Relaxed structures from a DFT study of B on Si's site at the antiphase boundary on (110) in SiC (F-43m)

They can include metastable forms and reference structures, such as a clean host or a free molecule. Learned potentials proposed many of the starting structures, and made any amorphous part.

A guest at one site (BC176Si175, charge -1), relaxed in r2SCAN:
352
Lattice="6.1609 -8.7129 0 6.1609 8.7129 0 0 0 34.0665" pbc="T T T"
Si 4.626 -6.329 0.685
Si 7.701 -6.334 0.732
C 6.162 -5.241 0.684
Si 1.54 -1.967 0.686
Si 4.619 -1.972 0.692
Si 7.701 -1.977 0.686
Si 10.783 -1.972 0.692
C 3.077 -0.876 0.696
C 6.161 -0.884 0.684
C 9.241 -0.884 0.684
Si 4.616 2.384 0.685
Si 7.701 2.385 0.681
C 3.079 3.472 0.684
C 6.16 3.472 0.682
C 9.242 3.472 0.682
C 6.165 7.837 0.696
Si 6.189 -8.471 2.249
Si 3.086 -4.15 2.231
C 4.631 -3.073 2.215
C 7.701 -3.064 2.209
Si 3.053 0.242 2.249
Si 6.156 0.211 2.23
Si 9.247 0.211 2.23
C 4.62 1.295 2.209
C 7.701 1.295 2.208
C 10.783 1.295 2.209
Si 6.156 4.563 2.231
C 4.611 5.64 2.215
C 7.701 5.648 2.209
Si 6.181 -4.182 2.256
Si 9.221 -4.182 2.256
C 1.54 1.362 2.305
Si 4.668 -6.322 3.739
B 7.701 -6.336 3.739
Si 1.54 -1.967 3.739
Si 4.62 -1.974 3.74
Si 7.701 -1.976 3.739
Si 10.783 -1.974 3.74
Si 4.573 2.391 3.739
Si 7.701 2.387 3.739
C 6.255 -5.311 3.774
C 3.082 -0.887 3.776
C 6.161 -0.886 3.775
C 9.241 -0.886 3.775
C 2.986 3.402 3.774
C 6.148 3.466 3.775
C 9.254 3.466 3.775
C 6.16 7.826 3.776
C 1.54 1.37 5.141
C 4.632 -3.077 5.244
C 7.701 -3.066 5.25
C 4.621 1.292 5.249
C 10.782 1.292 5.249
C 4.61 5.636 5.244
C 7.701 5.646 5.249
Si 6.19 -8.464 5.298
Si 6.181 -4.18 5.294
Si 9.221 -4.18 5.294
Si 3.086 -4.147 5.318
Si 3.051 0.249 5.298
Si 6.156 0.214 5.321
Si 9.246 0.214 5.321
C 7.701 1.292 5.251
Si 6.156 4.566 5.319
Si 7.701 -6.346 6.712
Si 4.626 -6.337 6.765
Si 1.54 -1.975 6.763
Si 4.618 -1.979 6.756
Si 7.701 -1.986 6.764
Si 10.785 -1.979 6.756
Si 4.616 2.376 6.765
Si 7.701 2.376 6.769
C 6.165 -5.249 6.902
C 3.075 -0.878 6.888
C 6.162 -0.89 6.902
C 9.241 -0.89 6.902
C 3.077 3.464 6.902
C 6.16 3.466 6.903
C 9.242 3.466 6.903
C 6.167 7.835 6.888
C 6.16 -4.557 8.384
C 3.08 -0.202 8.383
C 6.161 -0.202 8.388
C 9.242 -0.202 8.389
C 3.081 4.156 8.384
C 6.161 4.156 8.389
C 9.241 4.156 8.389
C 6.161 8.511 8.383
Si 4.62 -3.46 8.507
Si 7.701 -3.466 8.509
Si 1.54 0.897 8.487
Si 4.62 0.893 8.51
Si 7.701 0.892 8.513
Si 10.783 0.893 8.51
Si 4.621 5.252 8.507
Si 7.701 5.252 8.51
Si 6.161 -5.656 9.957
C 4.62 -2.382 10.042
C 7.701 -2.383 10.042
Si 3.08 -1.299 9.958
Si 6.161 -1.302 9.962
Si 9.241 -1.302 9.962
C 1.54 1.975 10.029
C 4.621 1.974 10.042
C 7.701 1.974 10.044
C 10.782 1.974 10.042
Si 3.08 3.057 9.957
Si 6.161 3.056 9.962
Si 9.242 3.056 9.962
C 4.621 6.331 10.042
C 7.701 6.331 10.042
Si 6.161 7.413 9.958
C 6.161 -4.562 11.52
Si 4.621 -3.474 11.55
C 3.08 -0.204 11.519
C 6.161 -0.205 11.521
C 9.241 -0.205 11.522
Si 1.54 0.884 11.542
C 3.08 4.151 11.52
C 6.161 4.152 11.522
C 9.241 4.152 11.522
Si 4.62 5.239 11.55
C 6.161 8.509 11.519
Si 7.701 -3.474 11.551
Si 4.62 0.883 11.55
Si 7.701 0.883 11.552
Si 10.782 0.883 11.55
Si 7.701 5.24 11.551
Si 6.161 -5.653 13.068
C 4.62 -2.385 13.09
C 7.701 -2.385 13.091
Si 3.08 -1.296 13.067
Si 6.161 -1.297 13.069
Si 9.241 -1.297 13.069
C 1.54 1.971 13.086
C 4.621 1.971 13.091
C 7.701 1.971 13.091
C 10.782 1.971 13.091
Si 3.08 3.06 13.068
Si 6.161 3.06 13.069
Si 9.241 3.06 13.069
C 4.621 6.328 13.09
C 7.701 6.328 13.09
Si 6.161 7.417 13.067
C 6.161 -4.563 14.619
Si 4.621 -3.472 14.621
Si 7.701 -3.472 14.622
C 3.08 -0.206 14.618
C 6.161 -0.206 14.619
C 9.241 -0.206 14.619
Si 1.54 0.884 14.619
Si 4.621 0.884 14.622
Si 7.701 0.884 14.622
Si 10.782 0.884 14.622
C 3.08 4.15 14.618
C 6.161 4.151 14.619
C 9.241 4.151 14.619
Si 4.621 5.241 14.621
Si 7.701 5.241 14.622
C 6.161 8.507 14.618
Si 6.161 -5.652 16.16
C 4.621 -2.385 16.164
C 7.701 -2.385 16.164
Si 3.08 -1.295 16.16
Si 6.161 -1.295 16.161
Si 9.241 -1.295 16.161
C 1.54 1.972 16.163
C 4.621 1.972 16.164
C 7.701 1.972 16.165
C 10.782 1.972 16.164
Si 3.081 3.061 16.16
Si 6.161 3.061 16.161
Si 9.241 3.061 16.161
C 4.621 6.328 16.164
C 7.701 6.328 16.164
Si 6.161 7.418 16.16
C 6.161 -4.562 17.709
Si 4.621 -3.472 17.7
Si 7.701 -3.472 17.7
C 3.08 -0.206 17.709
C 6.161 -0.206 17.709
C 9.241 -0.206 17.709
Si 1.54 0.884 17.699
Si 4.621 0.884 17.7
Si 7.701 0.884 17.701
Si 10.782 0.884 17.7
C 3.081 4.15 17.709
C 6.161 4.151 17.709
C 9.241 4.151 17.709
Si 4.621 5.241 17.7
Si 7.701 5.241 17.7
C 6.161 8.507 17.709
C 4.621 -2.385 19.238
C 7.701 -2.385 19.238
C 1.54 1.971 19.237
C 4.621 1.971 19.238
C 7.701 1.971 19.238
C 10.782 1.971 19.238
C 4.621 6.328 19.238
C 7.701 6.328 19.238
Si 6.161 -5.653 19.253
Si 3.08 -1.296 19.253
Si 6.161 -1.297 19.253
Si 9.241 -1.297 19.253
Si 3.081 3.06 19.253
Si 6.161 3.06 19.253
Si 9.241 3.06 19.253
Si 6.161 7.416 19.253
C 6.161 -4.561 20.808
Si 4.621 -3.473 20.772
Si 7.701 -3.473 20.772
C 3.081 -0.205 20.808
C 6.161 -0.205 20.808
C 9.241 -0.205 20.808
Si 1.54 0.883 20.772
Si 4.621 0.883 20.772
Si 7.701 0.883 20.772
Si 10.782 0.883 20.772
C 3.081 4.152 20.808
C 6.161 4.152 20.808
C 9.241 4.152 20.808
Si 4.621 5.24 20.772
Si 7.701 5.24 20.772
C 6.161 8.508 20.808
C 4.621 -2.383 22.287
C 7.701 -2.383 22.287
C 1.54 1.973 22.287
C 4.621 1.974 22.287
C 7.701 1.974 22.287
C 10.782 1.974 22.287
C 4.621 6.33 22.287
C 7.701 6.33 22.287
Si 6.161 -5.657 22.362
Si 3.081 -1.3 22.362
Si 6.161 -1.3 22.362
Si 9.242 -1.3 22.362
Si 3.081 3.056 22.362
Si 6.161 3.056 22.362
Si 9.242 3.056 22.362
Si 6.161 7.413 22.362
Si 4.621 -3.463 23.815
Si 7.701 -3.463 23.815
Si 1.54 0.893 23.815
Si 4.621 0.893 23.815
Si 7.701 0.893 23.814
Si 10.782 0.893 23.815
Si 4.621 5.25 23.815
Si 7.701 5.25 23.815
C 6.161 -4.558 23.943
C 3.081 -0.201 23.943
C 6.161 -0.201 23.943
C 9.242 -0.202 23.943
C 3.081 4.155 23.943
C 6.161 4.155 23.943
C 9.241 4.155 23.943
C 6.161 8.512 23.943
C 6.161 -5.245 25.431
C 3.081 -0.889 25.431
C 6.161 -0.889 25.43
C 9.242 -0.889 25.43
C 3.081 3.467 25.431
C 6.161 3.468 25.43
C 9.242 3.468 25.43
C 6.161 7.824 25.431
Si 4.621 -6.339 25.564
Si 7.701 -6.339 25.565
Si 1.54 -1.982 25.564
Si 4.621 -1.983 25.564
Si 7.701 -1.983 25.564
Si 10.782 -1.983 25.564
Si 4.621 2.374 25.564
Si 7.701 2.374 25.563
Si 6.161 -8.502 27.017
Si 3.081 -4.146 27.016
Si 6.161 -4.146 27.017
Si 9.241 -4.146 27.017
Si 3.081 0.211 27.017
Si 6.161 0.211 27.016
Si 9.242 0.21 27.016
Si 6.161 4.567 27.016
C 4.621 -3.063 27.087
C 7.701 -3.063 27.086
C 1.54 1.293 27.089
C 4.621 1.293 27.086
C 7.701 1.293 27.086
C 10.782 1.293 27.086
C 4.621 5.65 27.087
C 7.701 5.65 27.086
Si 4.621 -6.329 28.606
Si 7.701 -6.329 28.61
C 6.161 -5.242 28.566
Si 1.54 -1.972 28.606
Si 4.621 -1.973 28.606
Si 7.701 -1.973 28.606
Si 10.782 -1.973 28.606
C 3.081 -0.885 28.566
C 6.161 -0.885 28.565
C 9.241 -0.885 28.564
Si 4.621 2.384 28.606
Si 7.701 2.384 28.605
C 3.081 3.471 28.566
C 6.161 3.471 28.564
C 9.242 3.471 28.564
C 6.161 7.828 28.566
Si 6.162 -8.505 30.127
Si 3.081 -4.149 30.124
Si 6.161 -4.15 30.126
Si 9.241 -4.15 30.127
C 4.621 -3.061 30.136
C 7.701 -3.061 30.135
Si 3.08 0.208 30.127
Si 6.161 0.207 30.124
Si 9.242 0.207 30.124
C 1.54 1.297 30.141
C 4.621 1.296 30.135
C 7.701 1.296 30.134
C 10.782 1.296 30.135
Si 6.161 4.564 30.124
C 4.621 5.652 30.136
C 7.701 5.653 30.135
Si 4.622 -6.33 31.677
Si 7.701 -6.33 31.69
C 6.161 -5.239 31.665
Si 1.54 -1.972 31.677
Si 4.62 -1.973 31.678
Si 7.701 -1.974 31.676
Si 10.783 -1.973 31.678
C 3.08 -0.882 31.665
C 6.161 -0.884 31.662
C 9.241 -0.884 31.662
Si 4.62 2.383 31.677
Si 7.701 2.384 31.675
C 3.081 3.474 31.665
C 6.161 3.473 31.662
C 9.242 3.473 31.662
C 6.161 7.831 31.665
Si 6.164 -8.505 33.222
Si 6.161 -4.151 33.22
Si 9.241 -4.151 33.221
Si 3.081 -4.148 33.214
C 4.62 -3.059 33.21
C 7.701 -3.061 33.207
Si 3.078 0.208 33.222
Si 6.16 0.206 33.214
Si 9.243 0.206 33.213
C 1.54 1.297 33.226
C 4.621 1.295 33.207
C 7.701 1.294 33.205
C 10.782 1.295 33.207
Si 6.161 4.565 33.214
C 4.622 5.654 33.21
C 7.701 5.653 33.208

A guest at one site (BC176Si175, charge -1), relaxed in r2SCAN:
352
Lattice="6.1609 -8.7129 0 6.1609 8.7129 0 0 0 34.0665" pbc="T T T"
Si 4.64 -6.362 0.704
Si 7.681 -6.362 0.704
C 6.161 -5.242 0.681
Si 4.615 -1.969 0.678
Si 7.706 -1.969 0.678
Si 1.512 -1.939 0.698
Si 10.809 -1.939 0.698
C 3.079 -0.884 0.681
C 6.161 -0.884 0.68
C 9.242 -0.884 0.681
Si 4.615 2.383 0.68
Si 7.706 2.383 0.68
C 3.07 3.46 0.688
C 6.161 3.469 0.682
C 9.251 3.46 0.688
C 6.161 7.895 0.775
B 6.161 -8.5 2.217
Si 3.079 -4.15 2.222
Si 6.161 -4.152 2.223
Si 9.243 -4.15 2.222
C 4.621 -3.061 2.206
C 7.701 -3.061 2.206
Si 3.032 0.214 2.222
Si 6.161 0.21 2.222
Si 9.289 0.214 2.222
C 1.444 1.228 2.205
C 10.877 1.228 2.205
C 4.607 1.29 2.206
C 7.714 1.29 2.206
Si 6.161 4.57 2.222
C 4.619 5.65 2.205
C 7.702 5.65 2.205
Si 4.641 -6.362 3.706
Si 7.68 -6.362 3.706
Si 4.615 -1.968 3.732
Si 7.706 -1.968 3.732
Si 1.512 -1.938 3.713
Si 10.81 -1.938 3.713
Si 4.615 2.383 3.731
Si 7.706 2.383 3.731
C 6.161 7.891 3.675
C 6.161 -5.244 3.773
C 3.079 -0.885 3.772
C 6.161 -0.886 3.773
C 9.243 -0.885 3.772
C 3.07 3.459 3.766
C 6.161 3.467 3.772
C 9.252 3.459 3.766
C 4.621 -3.063 5.247
C 7.701 -3.064 5.247
C 1.539 1.292 5.248
C 4.62 1.292 5.25
C 7.702 1.292 5.25
C 10.782 1.292 5.248
C 4.625 5.659 5.234
C 7.697 5.659 5.234
Si 6.161 -8.508 5.266
Si 3.078 -4.144 5.306
Si 6.161 -4.149 5.313
Si 9.243 -4.144 5.306
Si 3.075 0.212 5.314
Si 6.161 0.212 5.318
Si 9.246 0.212 5.314
Si 6.161 4.575 5.312
Si 4.621 -6.338 6.759
Si 7.701 -6.338 6.759
Si 1.537 -1.981 6.758
Si 4.619 -1.982 6.766
Si 7.702 -1.982 6.765
Si 10.784 -1.981 6.758
Si 4.62 2.377 6.765
Si 7.701 2.377 6.765
C 6.161 -5.245 6.902
C 3.08 -0.89 6.902
C 6.161 -0.89 6.903
C 9.242 -0.89 6.902
C 3.081 3.47 6.898
C 6.161 3.47 6.9
C 9.24 3.47 6.898
C 6.161 7.822 6.884
C 6.161 -4.558 8.389
C 3.08 -0.202 8.388
C 6.161 -0.201 8.389
C 9.241 -0.202 8.388
C 3.081 4.155 8.387
C 6.161 4.156 8.388
C 9.241 4.155 8.387
C 6.161 8.513 8.377
Si 4.621 -3.463 8.512
Si 7.701 -3.463 8.512
Si 1.54 0.895 8.507
Si 4.62 0.894 8.512
Si 7.701 0.894 8.512
Si 10.781 0.895 8.507
Si 4.62 5.252 8.509
Si 7.701 5.252 8.509
Si 6.161 -5.658 9.963
C 4.62 -2.382 10.044
C 7.701 -2.382 10.044
Si 3.08 -1.3 9.963
Si 6.161 -1.301 9.964
Si 9.242 -1.3 9.963
C 1.54 1.973 10.042
C 4.621 1.974 10.044
C 7.701 1.974 10.044
C 10.782 1.973 10.042
Si 3.08 3.056 9.962
Si 6.161 3.057 9.963
Si 9.242 3.056 9.962
C 4.621 6.331 10.042
C 7.701 6.331 10.042
Si 6.161 7.414 9.957
C 6.161 -4.561 11.523
C 3.081 -0.205 11.523
C 6.161 -0.205 11.523
C 9.241 -0.205 11.523
C 3.081 4.152 11.522
C 6.161 4.152 11.522
C 9.241 4.152 11.522
C 6.161 8.508 11.52
Si 4.621 -3.474 11.553
Si 7.701 -3.474 11.553
Si 1.54 0.883 11.552
Si 4.621 0.883 11.553
Si 7.701 0.883 11.553
Si 10.782 0.883 11.552
Si 4.621 5.24 11.552
Si 7.701 5.24 11.552
Si 6.161 -5.653 13.071
C 4.621 -2.385 13.092
C 7.701 -2.385 13.092
Si 3.08 -1.297 13.071
Si 6.161 -1.297 13.072
Si 9.241 -1.297 13.071
C 1.54 1.971 13.092
C 4.621 1.972 13.092
C 7.701 1.972 13.092
C 10.782 1.971 13.092
Si 3.08 3.06 13.071
Si 6.161 3.06 13.071
Si 9.241 3.06 13.071
C 4.621 6.328 13.092
C 7.701 6.328 13.092
Si 6.161 7.416 13.07
C 6.161 -4.563 14.621
Si 4.621 -3.472 14.624
Si 7.701 -3.472 14.624
C 3.081 -0.206 14.621
C 6.161 -0.206 14.621
C 9.241 -0.206 14.621
Si 1.54 0.884 14.624
Si 4.621 0.884 14.624
Si 7.701 0.884 14.624
Si 10.782 0.884 14.624
C 3.081 4.15 14.62
C 6.161 4.151 14.621
C 9.241 4.15 14.62
Si 4.621 5.241 14.624
Si 7.701 5.241 14.624
C 6.161 8.507 14.62
Si 6.161 -5.652 16.163
C 4.621 -2.385 16.166
C 7.701 -2.385 16.166
Si 3.081 -1.295 16.163
Si 6.161 -1.295 16.164
Si 9.241 -1.295 16.163
C 1.54 1.971 16.165
C 4.621 1.972 16.166
C 7.701 1.972 16.166
C 10.782 1.971 16.166
Si 3.081 3.061 16.163
Si 6.161 3.061 16.163
Si 9.241 3.061 16.163
C 4.621 6.328 16.165
C 7.701 6.328 16.165
Si 6.161 7.417 16.163
C 6.161 -4.563 17.711
Si 4.621 -3.472 17.703
Si 7.701 -3.472 17.703
C 3.081 -0.206 17.711
C 6.161 -0.206 17.711
C 9.241 -0.206 17.711
Si 1.54 0.884 17.703
Si 4.621 0.884 17.703
Si 7.701 0.884 17.703
Si 10.782 0.884 17.703
C 3.081 4.15 17.711
C 6.161 4.15 17.711
C 9.242 4.15 17.711
Si 4.621 5.241 17.703
Si 7.701 5.241 17.703
C 6.161 8.507 17.71
C 4.621 -2.385 19.239
C 7.701 -2.385 19.239
C 1.54 1.971 19.239
C 4.621 1.971 19.239
C 7.701 1.971 19.239
C 10.782 1.971 19.239
C 4.621 6.328 19.239
C 7.701 6.328 19.239
Si 6.161 -5.653 19.255
Si 3.081 -1.297 19.255
Si 6.161 -1.297 19.255
Si 9.241 -1.297 19.255
Si 3.081 3.06 19.256
Si 6.161 3.06 19.255
Si 9.242 3.06 19.255
Si 6.161 7.416 19.256
C 6.161 -4.561 20.809
Si 4.621 -3.474 20.774
Si 7.701 -3.474 20.774
C 3.081 -0.205 20.809
C 6.161 -0.205 20.809
C 9.242 -0.205 20.809
Si 1.54 0.883 20.774
Si 4.621 0.883 20.774
Si 7.701 0.883 20.774
Si 10.782 0.883 20.774
C 3.081 4.152 20.809
C 6.161 4.152 20.809
C 9.242 4.152 20.809
Si 4.621 5.239 20.774
Si 7.701 5.239 20.774
C 6.161 8.508 20.809
C 4.621 -2.383 22.288
C 7.701 -2.383 22.288
C 1.54 1.973 22.288
C 4.621 1.974 22.288
C 7.701 1.974 22.288
C 10.782 1.973 22.288
C 4.621 6.33 22.288
C 7.701 6.33 22.288
Si 6.161 -5.657 22.364
Si 3.081 -1.3 22.364
Si 6.161 -1.301 22.364
Si 9.242 -1.3 22.364
Si 3.081 3.056 22.364
Si 6.161 3.056 22.364
Si 9.242 3.056 22.364
Si 6.161 7.412 22.365
Si 4.621 -3.463 23.816
Si 7.701 -3.463 23.816
Si 1.54 0.893 23.817
Si 4.621 0.893 23.816
Si 7.701 0.893 23.816
Si 10.782 0.893 23.817
Si 4.621 5.25 23.817
Si 7.701 5.25 23.817
C 6.161 -4.558 23.944
C 3.081 -0.202 23.944
C 6.161 -0.201 23.943
C 9.242 -0.202 23.944
C 3.081 4.155 23.944
C 6.161 4.155 23.944
C 9.242 4.155 23.944
C 6.161 8.511 23.945
C 6.161 -5.246 25.431
C 3.081 -0.889 25.431
C 6.161 -0.889 25.431
C 9.242 -0.889 25.431
C 3.081 3.468 25.432
C 6.161 3.468 25.431
C 9.241 3.468 25.432
C 6.161 7.824 25.433
Si 4.621 -6.339 25.566
Si 7.701 -6.339 25.566
Si 1.54 -1.982 25.566
Si 4.621 -1.982 25.565
Si 7.701 -1.982 25.565
Si 10.782 -1.982 25.566
Si 4.621 2.374 25.565
Si 7.701 2.374 25.565
Si 6.161 -8.502 27.022
Si 3.08 -4.146 27.019
Si 6.161 -4.146 27.018
Si 9.242 -4.146 27.019
Si 3.08 0.211 27.018
Si 6.161 0.211 27.017
Si 9.242 0.211 27.018
Si 6.161 4.568 27.018
C 4.621 -3.063 27.087
C 7.701 -3.063 27.087
C 1.54 1.293 27.088
C 4.621 1.293 27.087
C 7.701 1.293 27.087
C 10.782 1.293 27.088
C 4.621 5.65 27.088
C 7.701 5.65 27.088
Si 4.621 -6.33 28.609
Si 7.701 -6.33 28.609
C 6.161 -5.242 28.565
Si 1.54 -1.972 28.609
Si 4.62 -1.973 28.606
Si 7.701 -1.973 28.606
Si 10.782 -1.972 28.609
C 3.081 -0.885 28.565
C 6.161 -0.885 28.564
C 9.241 -0.885 28.565
Si 4.621 2.384 28.607
Si 7.701 2.384 28.607
C 3.08 3.471 28.566
C 6.161 3.472 28.565
C 9.241 3.471 28.566
C 6.161 7.829 28.571
Si 6.161 -8.506 30.139
Si 3.08 -4.148 30.127
Si 6.161 -4.15 30.125
Si 9.242 -4.148 30.127
C 4.621 -3.061 30.134
C 7.701 -3.061 30.134
Si 3.08 0.208 30.126
Si 6.161 0.208 30.124
Si 9.242 0.208 30.126
C 1.54 1.297 30.137
C 4.621 1.296 30.134
C 7.701 1.296 30.134
C 10.781 1.297 30.137
Si 6.161 4.565 30.126
C 4.621 5.653 30.137
C 7.701 5.653 30.137
Si 4.621 -6.33 31.682
Si 7.701 -6.33 31.682
C 6.161 -5.239 31.662
Si 1.537 -1.972 31.683
Si 4.619 -1.973 31.676
Si 7.702 -1.973 31.676
Si 10.784 -1.972 31.684
C 3.08 -0.884 31.662
C 6.161 -0.884 31.661
C 9.241 -0.884 31.662
Si 4.62 2.385 31.676
Si 7.701 2.385 31.676
C 3.081 3.476 31.665
C 6.161 3.475 31.663
C 9.24 3.476 31.665
C 6.161 7.831 31.68
Si 6.161 -4.153 33.215
Si 3.079 -4.149 33.222
Si 9.243 -4.149 33.222
C 4.621 -3.061 33.206
C 7.701 -3.061 33.206
Si 3.075 0.208 33.214
Si 6.161 0.208 33.21
Si 9.246 0.208 33.214
C 1.539 1.295 33.206
C 4.62 1.294 33.204
C 7.702 1.295 33.204
C 10.783 1.295 33.206
Si 6.161 4.569 33.215
C 4.624 5.66 33.218
C 7.697 5.66 33.218
Si 6.161 -8.511 33.259
